Relaxed structures: KBrF6

In KBrF6, every K atom was replaced by Li, Na or Cs. Each began in the structure of KBrF6, and the atoms and the lattice relaxed within its symmetry.

KBrF6 (R-3m), relaxed in PBEsol (VASP):
{"group": "R-3m", "cell": {"a": 7.635, "c": 7.326}, "sites": [["Br", "3b", 0, 0, 0.5], ["F", "18h", 0.1046, 0.5523, 0.32], ["K", "3a", 0, 0, 0]]}

KBrF6 (R-3m), relaxed in LDA (GPAW):
{"group": "R-3m", "cell": {"a": 7.322, "c": 7.016}, "sites": [["Br", "3b", 0, 0, 0.5], ["F", "18h", 0.0966, 0.5483, 0.3274], ["K", "3a", 0, 0, 0]]}

KBrF6 (R-3m), relaxed in r2SCAN (VASP):
{"group": "R-3m", "cell": {"a": 7.542, "c": 7.254}, "sites": [["Br", "3b", 0, 0, 0.5], ["F", "18h", 0.1022, 0.5511, 0.3214], ["K", "3a", 0, 0, 0]]}

KBrF6 (R-3m), relaxed in AM05 (SIESTA):
{"group": "R-3m", "cell": {"a": 7.789, "c": 7.362}, "sites": [["Br", "3b", 0, 0, 0.5], ["F", "18h", 0.1064, 0.5532, 0.3222], ["K", "3a", 0, 0, 0]]}

LiBrF6 (R-3m), unstable to distortion according to a learned potential, relaxed in PBEsol (VASP):
{"group": "R-3m", "cell": {"a": 9.251, "c": 5.489}, "sites": [["Br", "3b", 0, 0, 0.5], ["F", "18h", 0.0915, 0.183, 0.7166], ["Li", "3a", 0, 0, 0]]}

LiBrF6 (R-3m), unstable to distortion according to a learned potential, relaxed in r2SCAN (VASP):
{"group": "R-3m", "cell": {"a": 8.997, "c": 5.464}, "sites": [["Br", "3b", 0, 0, 0.5], ["F", "18h", 0.0937, 0.1874, 0.718], ["Li", "3a", 0, 0, 0]]}

LiBrF6 (R-3m), unstable to distortion according to a learned potential, relaxed in HSE06 (VASP):
{"group": "R-3m", "cell": {"a": 9.39, "c": 5.497}, "sites": [["Br", "3b", 0, 0, 0.5], ["F", "18h", 0.0891, 0.1783, 0.7135], ["Li", "3a", 0, 0, 0]]}

LiBrF6 (R-3m), unstable to distortion according to a learned potential, relaxed in AM05 (SIESTA):
{"group": "R-3m", "cell": {"a": 9.09, "c": 5.663}, "sites": [["Br", "3b", 0, 0, 0.5], ["F", "18h", 0.0943, 0.1887, 0.713], ["Li", "3a", 0, 0, 0]]}

NaBrF6 (R-3m), unstable to distortion according to a learned potential, relaxed in PBEsol (VASP):
{"group": "R-3m", "cell": {"a": 7.447, "c": 6.879}, "sites": [["Br", "3b", 0, 0, 0.5], ["F", "18h", 0.1008, 0.5504, 0.3322], ["Na", "3a", 0, 0, 0]]}

NaBrF6 (R-3m), unstable to distortion according to a learned potential, relaxed in LDA (GPAW):
{"group": "R-3m", "cell": {"a": 7.117, "c": 6.745}, "sites": [["Br", "3b", 0, 0, 0.5], ["F", "18h", 0.0917, 0.5459, 0.336], ["Na", "3a", 0, 0, 0]]}

NaBrF6 (R-3m), unstable to distortion according to a learned potential, relaxed in r2SCAN (VASP):
{"group": "R-3m", "cell": {"a": 7.31, "c": 6.862}, "sites": [["Br", "3b", 0, 0, 0.5], ["F", "18h", 0.097, 0.5485, 0.3325], ["Na", "3a", 0, 0, 0]]}

NaBrF6 (R-3m), unstable to distortion according to a learned potential, relaxed in HSE06 (VASP):
{"group": "R-3m", "cell": {"a": 7.477, "c": 6.966}, "sites": [["Br", "3b", 0, 0, 0.5], ["F", "18h", 0.1038, 0.5519, 0.3274], ["Na", "3a", 0, 0, 0]]}

NaBrF6 (R-3m), unstable to distortion according to a learned potential, relaxed in AM05 (SIESTA):
{"group": "R-3m", "cell": {"a": 7.671, "c": 6.837}, "sites": [["Br", "3b", 0, 0, 0.5], ["F", "18h", 0.1051, 0.5525, 0.3367], ["Na", "3a", 0, 0, 0]]}

CsBrF6 (R-3m), relaxed in PBEsol (VASP):
{"group": "R-3m", "cell": {"a": 8.019, "c": 7.977}, "sites": [["Br", "3b", 0, 0, 0.5], ["Cs", "3a", 0, 0, 0], ["F", "18h", 0.1098, 0.2195, 0.6391]]}

CsBrF6 (R-3m), relaxed in r2SCAN (VASP):
{"group": "R-3m", "cell": {"a": 7.988, "c": 7.963}, "sites": [["Br", "3b", 0, 0, 0.5], ["Cs", "3a", 0, 0, 0], ["F", "18h", 0.1101, 0.2202, 0.639]]}

CsBrF6 (R-3m), relaxed in AM05 (SIESTA):
{"group": "R-3m", "cell": {"a": 8.093, "c": 8.05}, "sites": [["Br", "3b", 0, 0, 0.5], ["Cs", "3a", 0, 0, 0], ["F", "18h", 0.11, 0.2199, 0.6405]]}
